Relaxed structures from a DFT study of I on Se's site in free-standing monolayer 2H-WSe2

They can include metastable forms and reference structures, such as a clean host or a free molecule. Learned potentials proposed many of the starting structures, and made any amorphous part.

A slab (ISe71W36, charge -1), relaxed in HSE06:
108
Lattice="19.7233 0 0 -9.8616 17.0809 0 0 0 19" pbc="T T F"
Se 3.302 1.898 7.359
Se 6.583 1.894 7.386
Se 9.87 1.895 7.399
Se 13.166 1.897 7.419
Se 4.932 4.743 7.385
Se 8.224 4.741 7.388
Se 11.515 4.741 7.403
Se 14.804 4.738 7.423
Se 1.631 4.762 7.388
Se -3.277 7.577 7.419
Se -0.007 7.571 7.42
Se 3.283 7.6 7.385
Se 6.575 7.592 7.385
Se 9.867 7.589 7.39
Se 13.157 7.585 7.403
Se -4.924 10.433 7.399
Se -1.64 10.43 7.405
Se 1.64 10.435 7.398
Se 4.928 10.44 7.389
Se 8.218 10.438 7.385
Se 11.512 10.435 7.388
Se -6.567 13.28 7.386
Se -3.281 13.281 7.395
Se 0.004 13.283 7.4
Se 3.288 13.29 7.398
Se 6.565 13.284 7.385
Se 9.864 13.286 7.385
Se -8.211 16.119 7.359
Se -4.932 16.133 7.394
Se -1.637 16.129 7.395
Se 1.653 16.133 7.405
Se 4.945 16.148 7.42
Se 8.198 16.134 7.388
Se -0.019 1.909 7.469
Se 16.488 1.924 7.488
Se -1.64 4.687 7.488
W 3.273 0.009 9.045
W 1.691 2.847 9.011
W 4.934 2.837 9.042
W 3.292 5.705 9.04
W 6.579 5.693 9.043
W 4.931 8.541 9.047
W 8.219 8.54 9.046
W 6.574 11.387 9.047
W 9.865 11.384 9.043
W -8.208 14.237 9.042
W 8.211 14.225 9.04
W -9.839 17.041 9.011
W 6.579 0 9.05
W 16.442 0.002 9.1
W 8.22 2.845 9.052
W 11.506 2.844 9.066
W 14.785 2.855 9.097
W 0.001 5.687 9.1
W 9.863 5.692 9.054
W 13.15 5.693 9.071
W 16.426 5.697 9.097
W -4.928 8.541 9.066
W -1.639 8.541 9.077
W 1.647 8.54 9.061
W 11.507 8.541 9.053
W -6.572 11.387 9.052
W -3.283 11.388 9.061
W 0.002 11.387 9.062
W 3.288 11.387 9.055
W -4.928 14.23 9.05
W -1.641 14.233 9.058
W 1.645 14.233 9.062
W 4.933 14.232 9.061
W 0.002 17.078 9.061
W 3.289 17.077 9.076
W -1.61 2.828 9.216
Se 3.275 1.894 10.712
Se 6.57 1.897 10.71
Se 9.855 1.897 10.719
Se 13.133 1.893 10.74
Se 1.674 4.724 10.711
Se 4.932 4.742 10.698
Se 8.215 4.745 10.711
Se 11.497 4.746 10.723
Se -3.29 7.608 10.74
Se 0.012 7.6 10.739
Se 3.295 7.588 10.714
Se 6.576 7.589 10.705
Se 9.859 7.593 10.711
Se 13.144 7.598 10.723
Se -4.933 10.445 10.719
Se -1.641 10.445 10.728
Se 1.649 10.439 10.72
Se 4.935 10.436 10.71
Se 8.221 10.439 10.705
Se 11.504 10.442 10.711
Se -6.576 13.29 10.71
Se -3.289 13.289 10.718
Se 0 13.285 10.721
Se 3.29 13.28 10.72
Se 6.581 13.28 10.714
Se 9.865 13.286 10.698
Se -8.221 16.144 10.712
Se -4.94 16.137 10.702
Se -1.647 16.131 10.718
Se 1.639 16.127 10.728
Se 4.93 16.118 10.739
Se 8.251 16.117 10.711
Se 16.385 1.885 10.783
Se -1.658 4.796 10.783
Se 14.778 4.753 10.755
I -0.201 2.013 11.641

A slab (ISe71W36, charge -2, net moment 1 μB), relaxed in r2SCAN+rVV10:
108
Lattice="19.7951 0 0 -9.8975 17.143 0 0 0 19" pbc="T T F"
Se 8.251 16.14 7.505
Se 3.317 1.914 7.647
Se 6.602 1.902 7.642
Se 9.899 1.897 7.633
Se 13.198 1.901 7.637
Se 14.862 4.744 7.643
Se 1.653 4.752 7.647
Se 4.954 4.763 7.643
Se 8.252 4.761 7.626
Se 11.551 4.759 7.629
Se -3.291 7.608 7.64
Se 3.299 7.613 7.643
Se 6.601 7.622 7.627
Se 9.9 7.622 7.626
Se 13.203 7.613 7.629
Se -4.946 10.477 7.631
Se -1.647 10.468 7.632
Se 1.649 10.472 7.636
Se 4.948 10.48 7.633
Se 8.248 10.481 7.622
Se 11.546 10.484 7.627
Se -6.602 13.346 7.629
Se -3.301 13.334 7.634
Se 0.001 13.33 7.638
Se 3.302 13.34 7.63
Se 6.601 13.344 7.649
Se 9.889 13.353 7.643
Se -4.959 16.198 7.643
Se -1.652 16.188 7.635
Se 1.646 16.182 7.621
Se 16.509 1.893 7.663
Se -1.643 4.72 7.677
Se 0.001 7.588 7.662
Se -8.28 16.234 7.69
Se 4.99 16.225 7.692
Se 0.021 1.884 7.795
W 3.332 0.041 9.327
W 13.15 0.006 9.304
W 14.826 2.843 9.314
W 1.761 2.903 9.343
W 4.961 2.86 9.313
W 8.257 2.861 9.295
W 11.545 2.856 9.295
W 0.015 5.681 9.337
W 3.298 5.71 9.312
W 6.614 5.722 9.296
W 9.897 5.716 9.29
W 13.203 5.707 9.296
W 16.495 5.71 9.314
W -4.949 8.571 9.294
W -1.649 8.574 9.306
W 1.652 8.575 9.306
W 4.957 8.574 9.296
W 8.249 8.578 9.289
W 11.551 8.575 9.288
W -6.599 11.434 9.291
W -3.293 11.426 9.296
W -0.003 11.422 9.299
W 3.296 11.435 9.298
W 6.605 11.42 9.295
W 9.889 11.424 9.293
W -8.247 14.282 9.298
W -4.949 14.286 9.3
W -1.653 14.284 9.298
W 1.654 14.288 9.299
W 4.942 14.277 9.303
W 8.238 14.357 9.315
W 9.688 17.019 9.329
W -3.297 17.131 9.305
W 0.005 17.127 9.298
W 6.778 17.1 9.328
W 18.093 2.843 9.37
Se -8.277 16.193 10.937
Se 4.978 16.212 10.932
Se 3.361 1.913 11.016
Se 6.62 1.902 10.965
Se 9.899 1.9 10.957
Se 13.177 1.902 10.971
Se 16.446 1.88 11.021
Se -1.674 4.775 11
Se 1.682 4.789 11.018
Se 4.972 4.775 10.969
Se 8.258 4.765 10.959
Se 11.545 4.763 10.956
Se 14.841 4.756 10.972
Se -3.304 7.626 10.967
Se 0.002 7.617 10.97
Se 3.31 7.627 10.964
Se 6.608 7.626 10.958
Se 9.901 7.623 10.951
Se 13.196 7.618 10.954
Se -4.951 10.478 10.954
Se -1.65 10.478 10.968
Se 1.651 10.48 10.966
Se 4.95 10.479 10.958
Se 8.25 10.476 10.962
Se 11.547 10.48 10.952
Se -6.601 13.334 10.962
Se -3.299 13.329 10.962
Se 0 13.33 10.959
Se 3.299 13.335 10.969
Se 6.594 13.331 10.959
Se 9.896 13.334 10.959
Se -4.94 16.182 10.978
Se -1.646 16.185 10.966
Se 1.641 16.179 10.98
Se 8.22 16.121 11.156
I 0 1.913 11.495

A slab (ISe71W36, charge -2, net moment 1 μB), relaxed in r2SCAN+rVV10:
108
Lattice="19.7951 0 0 -9.8975 17.143 0 0 0 19" pbc="T T F"
Se 8.248 4.761 7.545
Se 11.55 4.761 7.547
Se 6.597 7.618 7.548
Se 13.199 7.618 7.549
Se 8.248 10.481 7.549
Se 11.549 10.481 7.549
Se 3.3 1.904 7.566
Se 6.594 1.903 7.567
Se 9.898 1.901 7.556
Se 13.203 1.903 7.568
Se 16.499 1.905 7.57
Se -1.65 4.754 7.573
Se 1.652 4.757 7.568
Se 4.944 4.76 7.561
Se 14.853 4.759 7.562
Se -3.295 7.616 7.567
Se 0 7.595 7.585
Se 3.296 7.618 7.565
Se 9.898 7.619 7.552
Se -4.945 10.479 7.555
Se -1.648 10.476 7.556
Se 1.649 10.476 7.556
Se 4.946 10.479 7.553
Se -6.597 13.341 7.569
Se -3.3 13.335 7.558
Se 0 13.332 7.566
Se 3.3 13.335 7.558
Se 6.598 13.34 7.569
Se 9.897 13.343 7.567
Se -8.247 16.195 7.573
Se -4.967 16.202 7.577
Se -1.652 16.19 7.559
Se 1.654 16.19 7.558
Se 4.969 16.202 7.58
Se 8.248 16.195 7.572
Se 0.002 1.901 7.712
W 4.941 2.857 9.231
W 8.258 2.868 9.217
W 11.539 2.867 9.217
W 14.855 2.858 9.232
W -3.296 5.708 9.232
W 3.296 5.71 9.229
W 6.606 5.715 9.214
W 9.897 5.706 9.21
W 13.192 5.714 9.216
W -1.645 8.586 9.228
W 1.646 8.584 9.227
W 4.959 8.577 9.216
W 8.24 8.577 9.21
W 11.554 8.579 9.211
W 14.837 8.577 9.217
W -3.294 11.429 9.222
W 0 11.419 9.224
W 3.297 11.428 9.222
W 6.598 11.417 9.217
W 9.899 11.421 9.217
W 13.196 11.418 9.218
W -8.249 14.295 9.234
W -4.936 14.29 9.229
W -1.658 14.29 9.224
W 1.658 14.291 9.224
W 4.937 14.288 9.229
W 8.249 14.296 9.234
W -3.296 17.132 9.228
W 0.002 17.137 9.221
W 3.295 17.132 9.228
W 3.285 0.017 9.254
W 16.514 0.017 9.256
W 1.733 2.896 9.258
W 18.067 2.892 9.265
W 0.002 5.679 9.252
W 9.898 17.053 9.27
Se 3.339 1.911 10.934
Se 6.609 1.907 10.881
Se 9.898 1.905 10.879
Se 13.188 1.906 10.883
Se 16.457 1.911 10.936
Se -1.675 4.788 10.929
Se 1.678 4.787 10.928
Se 4.961 4.77 10.886
Se 8.252 4.766 10.881
Se 11.544 4.766 10.88
Se 14.835 4.77 10.889
Se -3.305 7.628 10.883
Se 0.001 7.616 10.886
Se 3.306 7.628 10.882
Se 6.603 7.619 10.878
Se 9.898 7.618 10.869
Se 13.192 7.619 10.879
Se -4.949 10.476 10.882
Se -1.65 10.481 10.893
Se 1.651 10.481 10.892
Se 4.949 10.476 10.883
Se 8.248 10.473 10.879
Se 11.548 10.473 10.88
Se -6.591 13.325 10.884
Se -3.295 13.33 10.892
Se 0 13.332 10.881
Se 3.295 13.329 10.891
Se 6.592 13.324 10.884
Se 9.897 13.321 10.888
Se -8.228 16.156 10.934
Se -4.947 16.192 10.897
Se -1.646 16.189 10.89
Se 1.647 16.189 10.891
Se 4.948 16.191 10.895
Se 8.23 16.156 10.936
I -0.002 1.899 11.455

A slab (ISe71W36, charge -2, net moment 1 μB), relaxed in HSE06:
108
Lattice="19.7233 0 0 -9.8616 17.0809 0 0 0 19" pbc="T T F"
Se 9.862 1.895 7.546
Se 8.216 4.742 7.548
Se 11.507 4.742 7.546
Se 6.572 7.591 7.543
Se 9.862 7.592 7.544
Se 13.152 7.591 7.54
Se -4.927 10.439 7.549
Se 8.218 10.442 7.545
Se 11.505 10.442 7.545
Se 9.862 13.294 7.549
Se 3.286 1.9 7.565
Se 6.57 1.895 7.56
Se 13.151 1.895 7.557
Se 16.433 1.897 7.554
Se -1.638 4.744 7.568
Se 1.642 4.738 7.577
Se 4.925 4.739 7.56
Se 14.799 4.739 7.557
Se -3.283 7.591 7.553
Se 0.002 7.574 7.57
Se 3.284 7.589 7.558
Se -1.641 10.435 7.556
Se 1.643 10.435 7.557
Se 4.928 10.438 7.551
Se -6.571 13.29 7.554
Se -3.287 13.288 7.551
Se 0.001 13.285 7.558
Se 3.288 13.287 7.551
Se 6.573 13.289 7.555
Se -8.212 16.135 7.57
Se -4.944 16.14 7.572
Se -1.645 16.132 7.556
Se 1.645 16.131 7.556
Se 4.944 16.138 7.57
Se 8.213 16.133 7.567
Se 0.002 1.9 7.679
W 3.285 0.019 9.243
W 9.862 0.005 9.212
W 16.44 0.019 9.239
W 4.93 2.842 9.223
W 8.227 2.844 9.208
W 11.498 2.845 9.207
W 14.795 2.837 9.218
W 18.004 2.871 9.239
W -3.285 5.7 9.216
W 0.001 5.687 9.243
W 3.289 5.699 9.222
W 6.577 5.7 9.207
W 9.863 5.692 9.201
W 13.146 5.7 9.204
W -1.641 8.539 9.217
W 1.643 8.539 9.219
W 4.937 8.539 9.208
W 8.213 8.54 9.2
W 11.512 8.539 9.199
W 14.788 8.539 9.205
W -6.573 11.385 9.205
W -3.287 11.393 9.21
W 0.001 11.385 9.214
W 3.287 11.393 9.212
W 6.575 11.385 9.206
W 9.862 11.393 9.203
W -4.924 14.229 9.216
W -1.649 14.233 9.214
W 1.65 14.232 9.214
W 4.925 14.229 9.216
W 8.218 14.226 9.217
W 11.507 14.225 9.216
W 9.858 17.011 9.239
W -3.284 17.077 9.219
W 3.285 17.077 9.217
W 1.715 2.87 9.257
Se 3.328 1.903 10.921
Se 6.586 1.899 10.872
Se 9.863 1.899 10.87
Se 13.14 1.899 10.87
Se 16.402 1.902 10.915
Se 8.222 4.747 10.861
Se 11.504 4.747 10.86
Se 14.784 4.749 10.866
Se -1.667 4.765 10.9
Se 1.666 4.771 10.907
Se 4.942 4.75 10.873
Se -3.295 7.599 10.871
Se 0 7.597 10.883
Se 3.295 7.6 10.874
Se 6.579 7.594 10.866
Se 9.863 7.592 10.855
Se 13.146 7.593 10.864
Se -4.932 10.436 10.863
Se -1.645 10.44 10.871
Se 1.645 10.441 10.872
Se 4.933 10.437 10.865
Se 8.221 10.436 10.86
Se 11.504 10.436 10.859
Se -6.57 13.276 10.871
Se -3.285 13.283 10.876
Se 0 13.285 10.869
Se 3.286 13.283 10.877
Se 6.571 13.277 10.871
Se 9.862 13.276 10.874
Se -8.207 16.1 10.897
Se -4.925 16.127 10.88
Se -1.638 16.131 10.873
Se 1.64 16.131 10.872
Se 4.927 16.128 10.878
Se 8.204 16.103 10.9
I 0.017 1.909 11.46

A slab (ISe71W36, charge +1), relaxed in HSE06:
108
Lattice="19.7233 0 0 -9.8616 17.0809 0 0 0 19" pbc="T T F"
Se 3.274 1.908 7.72
Se 6.571 1.9 7.679
Se 9.862 1.899 7.668
Se 13.153 1.9 7.679
Se 16.45 1.908 7.72
Se -1.645 4.73 7.72
Se 1.645 4.73 7.72
Se 4.928 4.744 7.686
Se 8.217 4.746 7.667
Se 11.506 4.746 7.667
Se 14.795 4.744 7.686
Se -3.286 7.588 7.679
Se 0 7.575 7.694
Se 3.287 7.588 7.679
Se 6.574 7.591 7.667
Se 9.862 7.592 7.663
Se 13.149 7.591 7.667
Se -4.931 10.439 7.668
Se -1.643 10.435 7.672
Se 1.644 10.435 7.672
Se 4.931 10.439 7.668
Se 8.219 10.44 7.667
Se 11.505 10.44 7.667
Se -6.577 13.289 7.679
Se -3.291 13.289 7.672
Se 0 13.286 7.669
Se 3.291 13.289 7.672
Se 6.578 13.289 7.679
Se 9.862 13.289 7.686
Se -8.233 16.139 7.72
Se -4.946 16.142 7.694
Se -1.648 16.135 7.672
Se 1.648 16.135 7.672
Se 4.947 16.142 7.695
Se 8.233 16.139 7.72
Se 0 1.899 7.812
W 6.577 0.003 9.342
W 9.862 0.001 9.331
W 13.147 0.003 9.342
W 8.221 2.85 9.332
W 11.502 2.85 9.332
W 6.58 5.697 9.335
W 9.862 5.696 9.327
W 13.144 5.697 9.335
W -1.647 8.542 9.342
W 1.647 8.542 9.342
W 4.935 8.543 9.332
W 8.219 8.54 9.327
W 11.504 8.54 9.327
W 14.789 8.543 9.332
W -3.287 11.388 9.331
W 0 11.388 9.332
W 3.288 11.388 9.331
W 6.575 11.384 9.332
W 9.862 11.381 9.335
W 13.148 11.384 9.332
W -4.932 14.232 9.342
W -1.644 14.235 9.332
W 1.644 14.235 9.332
W 4.932 14.232 9.342
W 3.282 0.004 9.378
W 16.442 0.004 9.378
W 1.684 2.871 9.415
W 4.944 2.851 9.357
W 14.779 2.851 9.357
W 18.04 2.871 9.415
W 0 5.69 9.377
W 3.297 5.704 9.357
W 16.426 5.704 9.357
W 8.214 14.222 9.357
W 11.509 14.221 9.357
W 9.862 17.035 9.415
Se 3.347 1.897 11.046
Se 6.597 1.899 11.007
Se 9.862 1.899 10.994
Se 13.126 1.899 11.007
Se 16.376 1.897 11.046
Se 8.225 4.749 10.994
Se 11.498 4.749 10.994
Se -1.672 4.799 11.046
Se 1.672 4.799 11.046
Se 4.952 4.758 11.012
Se 14.771 4.758 11.012
Se -3.298 7.612 11.006
Se 0 7.612 11.013
Se 3.299 7.612 11.006
Se 6.581 7.597 10.994
Se 9.862 7.592 10.989
Se 13.143 7.597 10.994
Se -4.931 10.439 10.994
Se -1.644 10.446 10.997
Se 1.644 10.446 10.997
Se 4.931 10.439 10.994
Se 8.217 10.431 10.994
Se 11.506 10.431 10.994
Se -6.563 13.266 11.006
Se -3.282 13.282 10.997
Se 0 13.286 10.993
Se 3.282 13.282 10.997
Se 6.563 13.266 11.006
Se 9.862 13.261 11.012
Se -8.186 16.081 11.047
Se -4.915 16.123 11.013
Se -1.638 16.13 10.997
Se 1.638 16.13 10.997
Se 4.915 16.123 11.013
Se 8.187 16.082 11.047
I 0 1.899 11.337

A slab (ISe71W36, net moment 1 μB), relaxed in HSE06:
108
Lattice="19.7233 0 0 -9.8616 17.0809 0 0 0 19" pbc="T T F"
Se 6.566 1.898 7.6
Se 9.856 1.896 7.583
Se 13.141 1.893 7.58
Se 16.418 1.882 7.58
Se 1.648 4.718 7.648
Se 4.924 4.741 7.608
Se 8.212 4.744 7.586
Se 11.501 4.744 7.576
Se 14.792 4.745 7.579
Se -1.64 4.77 7.579
Se -3.287 7.601 7.58
Se 0.006 7.581 7.607
Se 3.284 7.585 7.604
Se 6.571 7.59 7.591
Se 9.858 7.593 7.581
Se 13.147 7.595 7.576
Se -4.932 10.444 7.583
Se -1.642 10.44 7.588
Se 1.644 10.436 7.595
Se 4.93 10.439 7.594
Se 8.217 10.442 7.591
Se 11.503 10.443 7.586
Se -6.579 13.293 7.6
Se -3.292 13.291 7.592
Se -0.001 13.286 7.59
Se 3.29 13.286 7.595
Se 6.579 13.291 7.604
Se 9.861 13.292 7.608
Se -4.95 16.143 7.616
Se -1.651 16.133 7.592
Se 1.644 16.13 7.588
Se 4.943 16.132 7.607
Se 8.243 16.141 7.648
Se 0.005 1.895 7.719
Se 3.263 1.907 7.652
Se -8.238 16.148 7.651
W 9.86 0 9.248
W 11.501 2.848 9.241
W 14.779 2.844 9.241
W 18.009 2.89 9.222
W -3.291 5.707 9.241
W 9.861 5.694 9.241
W 13.144 5.697 9.236
W -4.934 8.544 9.241
W 8.218 8.54 9.248
W 11.505 8.54 9.241
W -3.288 11.389 9.248
W 3.285 0.001 9.307
W 6.575 0.001 9.264
W 13.144 0.001 9.251
W 16.439 0 9.282
W 4.943 2.849 9.279
W 8.22 2.848 9.25
W 0 5.691 9.281
W 3.296 5.7 9.28
W 6.578 5.695 9.256
W -1.647 8.544 9.251
W 1.644 8.545 9.263
W 4.932 8.542 9.256
W -6.574 11.385 9.25
W -0.001 11.388 9.252
W 3.286 11.388 9.256
W 6.574 11.385 9.256
W 9.862 11.383 9.256
W -4.931 14.233 9.264
W -1.645 14.235 9.252
W 1.642 14.234 9.252
W 4.927 14.232 9.263
W 8.217 14.223 9.281
W 11.509 14.222 9.279
W 1.671 2.854 9.355
W 9.869 17.052 9.355
Se 6.597 1.897 10.926
Se 9.866 1.899 10.908
Se 13.14 1.903 10.907
Se 16.412 1.916 10.92
Se 8.227 4.747 10.91
Se 11.506 4.747 10.901
Se 14.783 4.75 10.896
Se -1.671 4.758 10.922
Se 4.949 4.754 10.935
Se -3.296 7.597 10.907
Se -0.008 7.604 10.924
Se 3.293 7.609 10.928
Se 6.58 7.595 10.914
Se 9.865 7.59 10.904
Se 13.147 7.59 10.901
Se -4.93 10.434 10.908
Se -1.647 10.441 10.912
Se 1.641 10.445 10.92
Se 4.93 10.439 10.917
Se 8.218 10.431 10.915
Se 11.508 10.429 10.91
Se -6.563 13.266 10.926
Se -3.282 13.28 10.916
Se -0.001 13.286 10.913
Se 3.28 13.284 10.92
Se 6.562 13.271 10.928
Se 9.863 13.264 10.935
Se -4.912 16.121 10.938
Se -1.637 16.13 10.916
Se 1.64 16.133 10.912
Se 4.916 16.132 10.924
Se 3.348 1.896 10.972
Se 1.66 4.797 10.963
Se -8.185 16.08 10.973
Se 8.182 16.091 10.963
I 0.093 1.843 11.424

A slab (ISe71W36, charge -1, net moment 2 μB), relaxed in HSE06:
108
Lattice="19.7233 0 0 -9.8616 17.0809 0 0 0 19" pbc="T T F"
Se 9.862 1.895 7.549
Se 8.217 4.742 7.544
Se 11.506 4.742 7.544
Se 6.572 7.591 7.543
Se 9.862 7.591 7.539
Se 13.152 7.591 7.542
Se -4.926 10.44 7.544
Se 4.927 10.439 7.545
Se 8.216 10.44 7.538
Se 11.507 10.44 7.538
Se -6.568 13.287 7.545
Se -3.285 13.288 7.549
Se 3.285 13.287 7.549
Se 6.569 13.287 7.546
Se 9.862 13.292 7.547
Se -8.205 16.131 7.549
Se 8.205 16.13 7.549
Se 3.287 1.901 7.567
Se 6.572 1.896 7.556
Se 13.151 1.896 7.555
Se 16.435 1.901 7.566
Se -1.641 4.744 7.572
Se 1.642 4.741 7.575
Se 4.926 4.741 7.555
Se 14.797 4.741 7.555
Se -3.283 7.592 7.552
Se 0 7.576 7.569
Se 3.283 7.591 7.553
Se -1.641 10.437 7.551
Se 1.641 10.437 7.551
Se 0 13.285 7.552
Se -4.939 16.141 7.566
Se -1.644 16.132 7.552
Se 1.645 16.132 7.552
Se 4.939 16.14 7.565
Se 0 1.903 7.672
W 3.283 0.007 9.237
W 16.441 0.006 9.236
W 4.937 2.845 9.223
W 8.222 2.848 9.209
W 11.502 2.848 9.209
W 14.787 2.845 9.222
W -3.292 5.702 9.219
W 0 5.688 9.244
W 3.292 5.702 9.22
W 6.578 5.695 9.207
W 9.862 5.694 9.202
W 13.145 5.696 9.206
W -4.932 8.544 9.205
W -1.644 8.546 9.217
W 1.644 8.546 9.218
W 4.933 8.544 9.206
W 8.218 8.542 9.199
W 11.506 8.542 9.199
W -6.573 11.386 9.202
W -3.285 11.389 9.209
W 0 11.388 9.213
W 3.285 11.389 9.209
W 6.573 11.385 9.203
W 9.862 11.384 9.199
W -8.208 14.232 9.208
W -4.926 14.231 9.213
W -1.643 14.234 9.212
W 1.643 14.234 9.212
W 4.926 14.231 9.213
W 8.208 14.232 9.208
W 9.861 17.001 9.214
W -3.281 17.078 9.218
W 0 17.079 9.212
W 3.282 17.079 9.217
W 1.709 2.872 9.256
W 18.014 2.875 9.252
Se 3.326 1.897 10.914
Se 6.586 1.898 10.876
Se 9.862 1.899 10.871
Se 13.138 1.898 10.876
Se 16.399 1.898 10.911
Se 8.222 4.748 10.867
Se 11.502 4.748 10.866
Se -1.671 4.774 10.906
Se 1.671 4.774 10.907
Se 4.942 4.752 10.877
Se 14.782 4.752 10.875
Se -3.294 7.603 10.874
Se 0 7.601 10.884
Se 3.295 7.603 10.875
Se 6.579 7.595 10.864
Se 9.862 7.594 10.86
Se 13.145 7.595 10.864
Se -4.933 10.44 10.866
Se -1.645 10.443 10.875
Se 1.645 10.443 10.875
Se 4.933 10.44 10.866
Se 8.22 10.438 10.861
Se 11.504 10.438 10.861
Se -6.572 13.278 10.869
Se -3.285 13.283 10.873
Se 0 13.285 10.873
Se 3.285 13.283 10.874
Se 6.572 13.278 10.869
Se 9.862 13.279 10.861
Se -8.212 16.105 10.893
Se -4.925 16.127 10.879
Se -1.64 16.129 10.877
Se 1.64 16.13 10.876
Se 4.926 16.127 10.878
Se 8.212 16.106 10.893
I 0.004 1.942 11.462

A slab (ISe71W36, charge +1), relaxed in rev-vdW-DF2:
108
Lattice="19.8263 0 0 -9.9132 17.1701 0 0 0 19" pbc="T T F"
Se 9.912 1.908 7.647
Se 8.26 4.77 7.646
Se 11.565 4.77 7.645
Se 6.609 7.63 7.647
Se 9.913 7.631 7.641
Se 13.217 7.631 7.645
Se -4.957 10.493 7.647
Se 4.957 10.492 7.647
Se 8.262 10.493 7.646
Se 11.564 10.493 7.646
Se -0.001 13.355 7.649
Se 3.291 1.917 7.7
Se 6.604 1.91 7.659
Se 13.221 1.909 7.656
Se 16.535 1.917 7.696
Se -1.654 4.754 7.696
Se 1.654 4.754 7.699
Se 4.955 4.768 7.665
Se 14.871 4.769 7.662
Se -3.304 7.628 7.657
Se 0 7.614 7.673
Se 3.304 7.626 7.658
Se -1.652 10.488 7.651
Se 1.652 10.488 7.651
Se -6.612 13.357 7.659
Se -3.309 13.358 7.652
Se 3.308 13.357 7.651
Se 6.613 13.357 7.658
Se 9.914 13.356 7.664
Se -8.275 16.223 7.7
Se -4.972 16.225 7.675
Se -1.658 16.219 7.652
Se 1.656 16.218 7.651
Se 4.972 16.224 7.672
Se 8.276 16.222 7.698
Se 0 1.908 7.79
W 6.61 0.003 9.343
W 9.913 0.001 9.33
W 13.215 0.003 9.34
W 8.264 2.865 9.332
W 11.562 2.865 9.33
W 6.615 5.727 9.335
W 9.913 5.725 9.326
W 13.211 5.727 9.332
W -1.655 8.586 9.34
W 1.656 8.585 9.341
W 4.961 8.586 9.332
W 8.263 8.584 9.326
W 11.564 8.584 9.326
W 14.865 8.587 9.33
W -3.305 11.446 9.331
W 0 11.446 9.331
W 3.306 11.446 9.33
W 6.61 11.442 9.331
W 9.913 11.44 9.334
W 13.217 11.442 9.332
W -4.959 14.306 9.343
W -1.653 14.309 9.331
W 1.653 14.309 9.33
W 4.958 14.305 9.34
W 3.299 0.003 9.377
W 16.527 0.003 9.374
W 1.691 2.885 9.413
W 4.97 2.868 9.357
W 14.855 2.867 9.353
W 18.133 2.885 9.41
W 0 5.717 9.375
W 3.316 5.733 9.357
W 16.51 5.733 9.354
W 8.259 14.294 9.355
W 11.568 14.294 9.357
W 9.912 17.124 9.413
Se 6.631 1.909 11.026
Se 9.914 1.909 11.012
Se 13.195 1.908 11.023
Se 4.978 4.783 11.033
Se 8.269 4.773 11.013
Se 11.558 4.773 11.012
Se 14.848 4.782 11.029
Se 0 7.649 11.031
Se 6.616 7.636 11.013
Se 9.914 7.631 11.008
Se 13.211 7.635 11.012
Se -3.317 7.65 11.024
Se 3.316 7.651 11.025
Se -4.957 10.492 11.013
Se -1.653 10.499 11.015
Se 1.653 10.499 11.015
Se 4.957 10.493 11.013
Se 8.261 10.485 11.013
Se 11.566 10.484 11.013
Se -6.598 13.335 11.026
Se 6.598 13.335 11.024
Se 9.913 13.329 11.032
Se -3.299 13.351 11.016
Se 0 13.355 11.012
Se 3.3 13.351 11.015
Se -4.941 16.207 11.033
Se -1.647 16.214 11.016
Se 1.647 16.214 11.015
Se 4.941 16.207 11.03
Se 3.363 1.907 11.065
Se 16.46 1.907 11.062
Se -1.682 4.823 11.062
Se 1.68 4.823 11.064
Se -8.231 16.164 11.065
Se 8.229 16.164 11.063
I -0.003 1.909 11.359
